Relaxed structures from a DFT study of a Si dangling bond (backed by two Si and one O) near the interface of Al2O3 on Si(001)

They can include metastable forms and reference structures, such as a clean host or a free molecule. Learned potentials proposed many of the starting structures, and made any amorphous part.

A reaction's end (Al54H6O93Si104), relaxed in r2SCAN:
257
Lattice="10.8885 0 0 0 10.8885 0 0.0498 0.3116 31.9149" pbc="T T T"
O 1.449 4.245 0.035
O 4.032 7.094 0.106
Si 8.367 2.581 0.548
Si 0.236 5.297 0.525
Si 5.104 5.922 0.532
Si 6.003 10.431 0.492
Si 7.733 8.763 0.636
Si 10.694 0.44 0.679
Si 2.561 3.19 0.693
Si 3.041 8.256 0.714
Si 6.863 1.339 1.839
Si 1.38 6.964 1.805
Si 6.802 6.975 1.838
Si 9.562 4.167 1.872
Si 9.491 9.697 1.88
Si 1.429 1.551 1.955
Si 4.102 4.342 1.98
Si 4.31 9.681 1.999
Si 5.512 2.841 3.15
Si 2.839 0.157 3.231
Si 8.203 5.591 3.16
Si 0.031 8.315 3.171
Si 8.203 0.137 3.345
Si 0.004 2.857 3.319
Si 2.705 5.662 3.309
Si 5.54 8.27 3.372
Si 6.853 4.218 4.542
Si 1.414 9.675 4.549
Si 4.153 1.54 4.597
Si 1.38 4.25 4.64
Si 9.555 6.959 4.56
Si 9.563 1.502 4.68
Si 4.103 6.961 4.671
Si 6.878 9.644 4.705
Si 5.489 5.563 5.947
Si 0.069 0.127 5.962
Si 5.487 0.16 5.987
Si 2.767 2.877 5.964
Si 8.191 2.892 5.977
Si 0.018 5.615 5.971
Si 2.745 8.339 5.979
Si 8.243 8.285 6.012
Si 1.41 1.501 7.33
Si 4.13 4.228 7.322
Si 9.556 4.247 7.339
Si 6.844 6.924 7.334
Si 1.396 6.967 7.338
Si 4.11 9.686 7.342
Si 9.606 9.669 7.34
Si 6.847 1.521 7.352
Si 2.753 0.143 8.707
Si 8.233 0.146 8.688
Si 0.031 2.863 8.684
Si 5.476 2.885 8.695
Si 2.774 5.592 8.679
Si 8.205 5.591 8.712
Si 0.054 8.326 8.71
Si 5.482 8.307 8.684
Si 4.119 1.513 10.034
Si 1.4 4.231 10.03
Si 9.565 6.982 10.05
Si 6.864 9.669 10.038
Si 9.569 1.506 10.085
Si 6.846 4.229 10.066
Si 4.135 6.938 10.064
Si 1.395 9.676 10.091
Si 5.519 0.18 11.363
Si 2.743 2.849 11.385
Si 8.174 2.857 11.44
Si 0.039 5.613 11.371
Si 5.534 5.609 11.442
Si 2.761 8.29 11.417
Si 8.209 8.32 11.437
Si 0.027 0.139 11.472
Si 4.16 4.174 12.697
Si 9.533 4.291 12.713
Si 4.181 9.684 12.668
Si 1.401 1.518 12.806
Si 6.825 1.487 12.839
Si 1.38 6.931 12.78
Si 6.902 6.964 12.854
Si 9.519 9.681 12.851
Si 2.821 5.519 14.009
Si 10.84 2.941 14.056
Si 5.53 8.424 14.098
Si 2.848 10.982 14.055
Si 5.441 2.859 14.179
Si 8.263 5.568 14.239
Si 10.876 8.271 14.165
Si 8.148 0.151 14.272
Si 4.147 6.979 15.255
Si 1.441 4.188 15.364
Si 1.429 9.67 15.369
Si 9.491 1.662 15.521
Si 4.089 1.45 15.559
Si 6.811 4.199 15.558
Si 9.601 6.941 15.687
Si 6.771 9.684 15.713
Si 0.443 0.595 16.416
Si 2.141 2.27 16.563
Si 2.671 8.138 16.618
Si 5.688 5.935 16.656
Si 0.52 5.803 16.759
Si 7.989 8.117 17.027
Si 5.594 0.418 17.099
Si 7.946 2.723 17.05
O 1.577 7.012 17.167
O 6.864 6.926 17.285
O 6.975 1.363 17.514
H 4.629 2.933 17.736
H 0.135 0.311 17.846
H 4.894 5.457 17.8
O 3.6 8.718 17.794
O 2.168 2.35 18.227
H 5.038 3.292 18.245
O 0.429 5.036 18.206
O 8.525 8.768 18.4
O 8.281 3.346 18.481
O 5.2 0.355 18.739
Al 1.059 3.626 19.249
Al 1.61 0.853 19.287
O 1.51 10.028 19.279
Al 7.024 0.885 19.416
Al 3.745 8.269 19.454
O 8.785 0.614 19.612
O 2.504 4.666 19.594
O 5.452 7.632 19.594
O 0.344 2.052 19.696
Al 1.17 6.05 19.749
O 5.421 4.718 19.849
O 7.932 5.618 19.863
Al 8.655 9.64 19.942
Al 6.272 6.171 20.035
O 2.262 7.473 20.002
O 10.703 7.212 20.093
Al 7.644 3.78 20.157
O 6.582 2.302 20.317
O 6.916 10.169 20.338
Al 4.437 0.204 20.424
Al 0.87 8.783 20.357
O 2.895 1.055 20.509
Al 9.834 1.6 20.64
Al 3.903 4.436 20.586
O 0.28 4.685 20.577
Al 9.136 6.633 20.707
O 4.287 9.396 20.713
O 10.184 9.634 20.809
Al 6.032 8.712 20.984
O 8.096 8.11 21.091
O 9.079 3.135 21.171
O 4.139 3.04 21.634
O 6.116 6.634 21.786
O 5.232 0.733 21.929
O 3.412 5.505 22.009
O 10.62 0.932 22.055
Al 2.814 1.913 22.06
Al 5.856 2.503 22.069
O 6.938 4.061 22.057
O 1.392 9.214 22.114
Al 10.449 4.435 22.15
O 9.094 5.692 22.238
O 1.527 3.124 22.377
Al 10.656 10.036 22.523
O 6.23 9.139 22.749
Al 4.663 6.471 22.755
O 7.376 1.671 22.907
Al 8.22 8.447 22.895
Al 6.68 10.933 22.912
Al 8.334 3.121 22.98
Al 2.182 4.649 22.983
O 0.728 5.608 23.062
Al 7.235 5.579 23.102
O 10.009 8.306 23.182
O 2.185 0.9 23.339
O 3.995 7.967 23.27
O 8.366 10.22 23.258
Al 2.441 8.772 23.414
Al 0.434 1.809 23.52
O 10.078 3.172 23.456
O 5.305 2.733 23.971
O 5.499 5.572 23.986
Al 10.915 6.994 23.954
O 7.668 7.151 23.963
O 7.959 4.35 24.315
Al 4.994 9.182 24.283
O 10.766 10.818 24.253
O 3.005 4.127 24.428
O 5.749 10.831 24.507
O 1.477 7.844 24.579
Al 4.765 4.207 24.711
O 3.216 9.764 24.726
Al 9.148 10.487 24.844
Al 2.16 0.448 25.093
Al 5.088 1.426 25.095
O 1.05 2.06 25.303
O 10.26 6.163 25.363
Al 8.88 5.065 25.598
O 3.459 1.58 25.707
Al 7.411 7.681 25.652
O 5.722 8.291 25.651
O 8.565 9.05 25.707
Al 2.325 3.166 25.858
O 8.572 0.615 26.19
Al 2.013 8.443 26.202
O 7.727 6.099 26.449
O 1.449 10.225 26.44
O 4.502 4.347 26.489
O 1.858 4.92 26.545
O 5.888 2.023 26.567
O 9.882 4.226 26.815
O 3.482 7.44 26.761
Al 0.292 5.749 26.917
Al 3.398 5.706 27.064
Al 7.368 1.376 27.18
O 0.812 7.525 27.186
Al 5.195 8.113 27.421
Al 8.239 9.756 27.37
O 2.739 2.899 27.739
Al 4.735 2.868 27.68
O 7.261 8.292 27.686
Al 0.419 10.865 27.744
Al 9.684 2.982 27.997
O 9.948 9.726 27.964
O 7.972 2.654 28.18
Al 7.624 6.591 28.175
O 7.061 10.892 28.218
O 10.625 1.523 28.337
O 5.664 6.546 28.267
O 4.689 9.431 28.379
O 9.448 6.888 28.529
Al 10.654 8.134 28.487
O 0.527 5.229 28.684
O 4.438 1.357 28.774
O 3.325 5.283 28.848
Al 1.916 4.197 28.883
O 1.806 10.942 28.935
Al 2.709 1.544 28.951
O 5.609 3.78 28.957
Al 5.461 10.757 29.119
O 7.968 5.228 29.298
Al 5.01 5.403 29.419
Al 7.291 3.64 29.532
Al 9.822 5.412 29.619
O 9.914 3.518 29.686
O 1.653 2.693 29.9
O 0.576 8.578 29.892
Al 10.856 2.076 30.183
Al 1.409 9.943 30.377
O 5.708 10.921 30.838
O 0.396 0.429 31.031
O 5.531 5.556 31.037
O 7.537 3.16 31.154
O 10.296 6.021 31.168
H 8.201 8.698 31.166
H 3.43 2.878 31.531
O 2.631 9.624 31.502
O 9.787 1.987 31.883

A reaction's end (Al54H6O93Si104), relaxed in HSE06:
257
Lattice="10.8885 0 0 0 10.8885 0 0.0498 0.3116 31.9149" pbc="T T T"
O 1.424 4.23 0.089
O 4.016 7.093 0.132
Si 0.219 5.292 0.547
Si 5.094 5.926 0.54
Si 5.997 10.426 0.51
Si 8.367 2.583 0.557
Si 10.69 0.459 0.687
Si 2.542 3.184 0.728
Si 3.023 8.25 0.735
Si 7.727 8.768 0.67
Si 6.861 1.34 1.847
Si 1.368 6.958 1.826
Si 9.546 4.17 1.894
Si 6.788 6.978 1.858
Si 9.489 9.71 1.896
Si 1.415 1.553 1.99
Si 4.1 4.342 1.99
Si 4.298 9.68 2.01
Si 2.834 0.158 3.249
Si 5.511 2.842 3.159
Si 8.19 5.597 3.178
Si 0.026 8.322 3.184
Si 10.88 2.865 3.341
Si 2.703 5.662 3.321
Si 8.2 0.145 3.357
Si 5.53 8.276 3.385
Si 4.151 1.544 4.606
Si 6.846 4.22 4.555
Si 9.549 6.965 4.57
Si 1.411 9.677 4.563
Si 9.554 1.508 4.697
Si 1.376 4.254 4.653
Si 4.097 6.964 4.684
Si 6.875 9.65 4.713
Si 0.066 0.133 5.97
Si 5.486 0.166 5.994
Si 2.766 2.882 5.972
Si 8.185 2.899 5.99
Si 0.016 5.623 5.978
Si 5.485 5.567 5.956
Si 2.742 8.343 5.991
Si 8.24 8.292 6.019
Si 1.41 1.506 7.335
Si 4.128 4.233 7.329
Si 9.556 4.254 7.345
Si 6.843 6.929 7.338
Si 1.393 6.972 7.347
Si 4.11 9.691 7.347
Si 9.604 9.675 7.345
Si 6.845 1.526 7.36
Si 2.754 0.149 8.71
Si 8.235 0.153 8.691
Si 0.032 2.869 8.686
Si 5.475 2.892 8.7
Si 2.775 5.598 8.682
Si 8.206 5.598 8.715
Si 0.054 8.333 8.714
Si 5.483 8.314 8.686
Si 4.119 1.519 10.036
Si 1.403 4.236 10.03
Si 6.868 9.674 10.037
Si 9.572 1.513 10.086
Si 6.847 4.236 10.066
Si 4.137 6.945 10.064
Si 9.567 6.989 10.051
Si 1.397 9.683 10.093
Si 5.524 0.188 11.359
Si 2.745 2.855 11.386
Si 8.177 2.866 11.435
Si 0.045 5.62 11.366
Si 5.537 5.618 11.439
Si 2.766 8.298 11.414
Si 8.213 8.327 11.435
Si 0.032 0.147 11.47
Si 4.164 4.183 12.691
Si 9.539 4.299 12.704
Si 4.189 9.692 12.661
Si 1.405 1.525 12.807
Si 6.829 1.497 12.831
Si 1.386 6.937 12.774
Si 9.525 9.688 12.844
Si 6.907 6.97 12.85
Si 10.843 2.949 14.049
Si 2.827 5.527 14.003
Si 2.86 10.992 14.048
Si 5.536 8.432 14.09
Si 5.449 2.871 14.17
Si 8.274 5.576 14.228
Si 10.884 8.279 14.153
Si 8.155 0.16 14.258
Si 4.159 6.982 15.249
Si 1.443 4.195 15.352
Si 1.445 9.672 15.353
Si 4.099 1.465 15.547
Si 9.498 1.666 15.508
Si 6.826 4.208 15.544
Si 9.61 6.95 15.674
Si 6.782 9.696 15.697
Si 0.46 0.603 16.387
Si 2.146 2.279 16.547
Si 5.711 5.945 16.643
Si 2.68 8.139 16.607
Si 0.526 5.809 16.752
Si 7.957 2.728 17.038
Si 8.002 8.132 17.009
Si 5.611 0.433 17.081
O 1.58 7.019 17.138
O 6.876 6.948 17.26
O 6.991 1.367 17.498
H 4.656 2.955 17.648
H 0.154 0.317 17.819
H 4.927 5.465 17.792
O 3.593 8.709 17.796
O 2.152 2.355 18.209
H 5.01 3.347 18.177
O 0.445 5.049 18.203
O 8.538 8.78 18.381
O 8.288 3.344 18.47
O 5.215 0.369 18.717
Al 1.058 3.627 19.246
Al 1.609 0.856 19.279
O 1.487 10.037 19.288
Al 7.035 0.89 19.401
Al 3.734 8.264 19.453
O 8.791 0.61 19.609
O 2.493 4.663 19.616
O 5.435 7.61 19.625
O 0.348 2.052 19.697
O 5.397 4.714 19.849
Al 1.159 6.046 19.753
O 7.919 5.606 19.865
Al 8.655 9.636 19.93
O 2.247 7.474 19.998
Al 7.655 3.769 20.148
Al 6.261 6.152 20.064
O 10.692 7.205 20.097
O 6.587 2.301 20.306
O 6.919 10.168 20.311
Al 4.45 0.218 20.398
Al 0.858 8.781 20.357
O 2.906 1.063 20.488
Al 9.838 1.593 20.638
Al 3.893 4.431 20.603
O 0.265 4.678 20.57
Al 9.125 6.626 20.705
O 4.289 9.413 20.681
O 10.171 9.622 20.815
Al 6.027 8.731 20.962
O 8.081 8.102 21.08
O 9.077 3.124 21.164
O 4.139 3.031 21.641
O 6.124 6.598 21.808
O 5.239 0.731 21.909
O 3.412 5.495 22.029
O 10.617 0.921 22.051
Al 2.817 1.899 22.052
Al 5.861 2.497 22.061
O 6.941 4.048 22.057
Al 10.443 4.433 22.145
O 1.38 9.197 22.117
O 9.091 5.686 22.233
O 1.537 3.113 22.383
Al 10.648 10.026 22.524
O 6.221 9.136 22.729
Al 4.668 6.462 22.767
O 7.372 1.665 22.904
Al 8.21 8.438 22.885
Al 6.673 10.928 22.904
Al 8.333 3.115 22.97
Al 2.178 4.638 22.992
O 0.725 5.598 23.057
Al 7.232 5.569 23.102
O 9.999 8.296 23.185
O 2.177 0.882 23.322
O 3.992 7.963 23.26
O 8.352 10.209 23.256
O 10.079 3.163 23.438
Al 2.432 8.757 23.41
Al 0.438 1.803 23.506
Al 10.911 6.985 23.949
O 5.303 2.727 23.973
O 5.496 5.562 24
O 7.661 7.146 23.959
O 10.755 10.809 24.249
O 7.97 4.346 24.308
Al 4.986 9.174 24.275
O 2.995 4.138 24.45
O 5.733 10.823 24.488
O 1.475 7.829 24.576
Al 4.761 4.196 24.714
O 3.203 9.747 24.72
Al 9.14 10.47 24.839
Al 2.15 0.433 25.078
Al 5.087 1.417 25.09
O 1.056 2.048 25.288
O 10.275 6.144 25.361
Al 8.885 5.061 25.593
Al 7.406 7.677 25.647
O 5.718 8.291 25.645
O 3.455 1.56 25.679
O 8.564 9.035 25.701
Al 2.342 3.133 25.853
O 8.547 0.586 26.19
Al 2.012 8.435 26.197
O 7.738 6.098 26.442
O 1.452 10.218 26.443
O 4.515 4.336 26.489
O 5.88 2 26.572
O 1.864 4.88 26.613
O 9.879 4.22 26.814
O 3.481 7.43 26.756
Al 0.288 5.744 26.925
Al 3.423 5.698 27.067
Al 7.361 1.36 27.191
O 0.811 7.517 27.183
Al 5.203 8.111 27.42
Al 8.237 9.753 27.357
O 2.775 2.867 27.719
Al 4.748 2.861 27.692
O 7.258 8.285 27.671
Al 0.425 10.859 27.752
O 9.947 9.725 27.945
Al 9.68 2.979 27.999
O 7.971 2.644 28.178
Al 7.629 6.588 28.166
O 7.066 10.88 28.231
O 10.628 1.522 28.333
O 5.668 6.538 28.26
O 4.704 9.421 28.387
O 9.445 6.893 28.537
Al 10.65 8.137 28.476
O 0.515 5.233 28.687
O 4.45 1.351 28.797
Al 1.917 4.2 28.793
O 3.339 5.269 28.839
O 1.809 10.952 28.945
Al 2.721 1.547 28.956
O 5.623 3.777 28.965
Al 5.468 10.745 29.136
O 7.974 5.226 29.29
Al 5.018 5.399 29.42
Al 7.307 3.637 29.536
Al 9.824 5.414 29.625
O 9.907 3.513 29.683
O 1.658 2.719 29.859
O 0.562 8.613 29.873
Al 10.874 2.09 30.174
Al 1.404 9.957 30.387
O 5.712 10.903 30.855
O 0.409 0.457 31.043
O 5.52 5.575 31.04
O 7.543 3.173 31.163
O 10.294 6.008 31.179
H 8.2 8.699 31.205
O 2.6 9.61 31.526
H 3.382 2.856 31.557
O 9.788 2 31.895

A reaction's end (Al54H6O93Si104), relaxed in HSE06:
257
Lattice="10.8885 0 0 0 10.8885 0 0.0498 0.3116 31.9149" pbc="T T T"
O 1.424 4.23 0.088
O 4.017 7.092 0.132
Si 0.22 5.292 0.547
Si 5.095 5.926 0.54
Si 5.997 10.426 0.51
Si 8.367 2.583 0.557
Si 10.691 0.459 0.688
Si 2.543 3.184 0.728
Si 3.024 8.25 0.735
Si 7.728 8.768 0.67
Si 6.862 1.339 1.847
Si 1.369 6.958 1.826
Si 9.547 4.169 1.894
Si 6.789 6.978 1.858
Si 9.49 9.71 1.896
Si 1.415 1.553 1.99
Si 4.101 4.342 1.991
Si 4.299 9.68 2.01
Si 2.835 0.157 3.249
Si 5.512 2.842 3.159
Si 8.191 5.597 3.178
Si 0.027 8.322 3.184
Si 10.881 2.865 3.341
Si 2.703 5.661 3.322
Si 8.201 0.145 3.357
Si 5.531 8.275 3.385
Si 4.152 1.544 4.607
Si 6.847 4.22 4.556
Si 9.55 6.965 4.57
Si 1.412 9.677 4.563
Si 9.555 1.508 4.697
Si 1.377 4.253 4.654
Si 4.098 6.964 4.684
Si 6.876 9.65 4.713
Si 0.067 0.133 5.971
Si 5.487 0.166 5.995
Si 2.767 2.882 5.972
Si 8.186 2.899 5.991
Si 0.017 5.623 5.979
Si 5.486 5.567 5.956
Si 2.743 8.343 5.991
Si 8.241 8.292 6.019
Si 1.411 1.506 7.336
Si 4.129 4.233 7.33
Si 9.557 4.253 7.345
Si 6.844 6.929 7.339
Si 1.394 6.972 7.347
Si 4.111 9.691 7.348
Si 9.605 9.675 7.346
Si 6.846 1.526 7.361
Si 2.755 0.149 8.711
Si 8.236 0.153 8.692
Si 0.033 2.869 8.687
Si 5.476 2.892 8.701
Si 2.776 5.598 8.683
Si 8.208 5.598 8.716
Si 0.055 8.333 8.715
Si 5.484 8.314 8.687
Si 4.12 1.519 10.037
Si 1.404 4.236 10.031
Si 6.869 9.674 10.038
Si 9.573 1.513 10.087
Si 6.849 4.236 10.067
Si 4.138 6.945 10.065
Si 9.568 6.989 10.052
Si 1.398 9.683 10.093
Si 5.525 0.188 11.36
Si 2.746 2.856 11.387
Si 8.178 2.866 11.436
Si 0.046 5.62 11.367
Si 5.538 5.618 11.44
Si 2.767 8.298 11.415
Si 8.214 8.327 11.436
Si 0.033 0.147 11.471
Si 4.166 4.183 12.693
Si 9.54 4.299 12.705
Si 4.19 9.692 12.663
Si 1.406 1.525 12.808
Si 6.83 1.497 12.832
Si 1.388 6.937 12.775
Si 9.526 9.689 12.845
Si 6.908 6.97 12.851
Si 2.828 5.527 14.004
Si 2.861 10.993 14.049
Si 10.844 2.949 14.05
Si 5.537 8.432 14.092
Si 5.45 2.872 14.171
Si 8.275 5.576 14.229
Si 10.885 8.279 14.154
Si 8.156 0.16 14.259
Si 4.16 6.982 15.251
Si 1.444 4.196 15.354
Si 1.446 9.673 15.354
Si 4.1 1.465 15.548
Si 9.499 1.666 15.509
Si 6.828 4.208 15.546
Si 9.611 6.95 15.675
Si 6.783 9.696 15.698
Si 0.461 0.604 16.389
Si 2.146 2.28 16.548
Si 5.712 5.946 16.645
Si 2.68 8.139 16.608
Si 0.527 5.809 16.753
Si 7.958 2.728 17.041
Si 8.003 8.132 17.011
Si 5.611 0.433 17.083
O 1.58 7.02 17.139
O 6.877 6.949 17.262
O 6.991 1.368 17.5
H 4.654 2.958 17.646
H 0.155 0.318 17.82
H 4.932 5.461 17.795
O 3.594 8.71 17.797
O 2.151 2.356 18.211
H 5.009 3.346 18.177
O 0.445 5.05 18.203
O 8.539 8.781 18.382
O 8.289 3.344 18.472
O 5.215 0.369 18.719
Al 1.056 3.628 19.247
Al 1.608 0.857 19.28
O 1.487 10.037 19.289
Al 7.034 0.89 19.403
Al 3.734 8.264 19.454
O 8.79 0.61 19.611
O 2.492 4.662 19.618
O 5.435 7.611 19.625
O 0.347 2.052 19.698
Al 1.158 6.046 19.754
O 5.395 4.715 19.85
O 7.919 5.606 19.866
Al 8.654 9.636 19.932
O 2.247 7.474 19.998
Al 7.656 3.769 20.15
Al 6.261 6.153 20.065
O 10.692 7.205 20.098
O 6.586 2.301 20.307
O 6.918 10.167 20.314
Al 4.449 0.218 20.4
Al 0.858 8.781 20.358
O 2.905 1.063 20.489
Al 9.838 1.593 20.639
Al 3.892 4.431 20.604
O 0.263 4.678 20.57
Al 9.126 6.625 20.706
O 4.289 9.412 20.683
O 10.171 9.623 20.816
Al 6.026 8.729 20.965
O 8.082 8.101 21.081
O 9.077 3.124 21.166
O 4.138 3.031 21.643
O 6.123 6.6 21.809
O 5.239 0.732 21.91
O 3.412 5.496 22.03
O 10.617 0.921 22.051
Al 2.814 1.901 22.052
Al 5.86 2.497 22.062
O 6.941 4.049 22.057
Al 10.444 4.432 22.147
O 1.38 9.198 22.118
O 9.091 5.686 22.234
O 1.535 3.115 22.383
Al 10.648 10.026 22.525
O 6.22 9.136 22.731
Al 4.667 6.462 22.768
O 7.372 1.665 22.905
Al 8.211 8.437 22.886
Al 6.673 10.928 22.904
Al 8.333 3.115 22.971
Al 2.178 4.638 22.993
O 0.725 5.598 23.058
Al 7.232 5.569 23.102
O 10 8.297 23.186
O 2.176 0.884 23.323
O 3.992 7.962 23.261
O 8.352 10.209 23.255
O 10.078 3.162 23.44
Al 2.433 8.758 23.411
Al 0.436 1.801 23.51
O 5.303 2.728 23.973
O 5.496 5.562 24
Al 10.911 6.986 23.95
O 7.661 7.146 23.96
O 10.753 10.812 24.25
O 7.97 4.346 24.309
Al 4.986 9.175 24.275
O 2.995 4.137 24.451
O 5.734 10.824 24.489
O 1.475 7.83 24.577
Al 4.761 4.196 24.714
O 3.204 9.75 24.718
Al 9.138 10.471 24.839
Al 2.152 0.434 25.079
Al 5.088 1.418 25.09
O 1.056 2.048 25.291
O 10.275 6.144 25.362
Al 8.885 5.061 25.593
Al 7.405 7.677 25.648
O 5.717 8.291 25.646
O 3.456 1.561 25.68
O 8.563 9.036 25.701
Al 2.342 3.133 25.854
O 8.546 0.587 26.191
Al 2.011 8.434 26.199
O 7.738 6.098 26.443
O 1.453 10.218 26.443
O 4.514 4.337 26.49
O 5.881 2.001 26.572
O 1.864 4.88 26.612
O 9.879 4.22 26.814
O 3.481 7.43 26.757
Al 0.288 5.743 26.925
Al 3.422 5.698 27.068
Al 7.361 1.36 27.191
O 0.811 7.516 27.184
Al 5.203 8.111 27.421
Al 8.237 9.753 27.357
O 2.775 2.868 27.72
Al 4.748 2.861 27.692
O 7.258 8.285 27.671
Al 0.425 10.859 27.751
O 9.947 9.725 27.945
Al 9.68 2.979 27.999
O 7.971 2.644 28.178
Al 7.629 6.587 28.167
O 7.065 10.88 28.231
O 10.628 1.522 28.333
O 5.667 6.538 28.26
O 4.704 9.42 28.388
O 9.445 6.892 28.537
Al 10.649 8.137 28.477
O 0.515 5.233 28.687
O 4.449 1.351 28.796
Al 1.917 4.199 28.796
O 3.338 5.27 28.84
O 1.809 10.952 28.944
Al 2.721 1.547 28.956
O 5.623 3.777 28.965
Al 5.468 10.745 29.136
O 7.974 5.226 29.29
Al 5.018 5.399 29.421
Al 7.307 3.637 29.537
Al 9.824 5.413 29.625
O 9.907 3.513 29.684
O 1.658 2.718 29.86
O 0.562 8.612 29.873
Al 10.874 2.089 30.174
Al 1.404 9.956 30.387
O 5.712 10.903 30.855
O 0.409 0.457 31.043
O 5.52 5.575 31.04
O 7.543 3.172 31.163
O 10.294 6.008 31.18
H 8.2 8.699 31.205
O 2.6 9.61 31.526
H 3.384 2.857 31.556
O 9.789 2 31.895
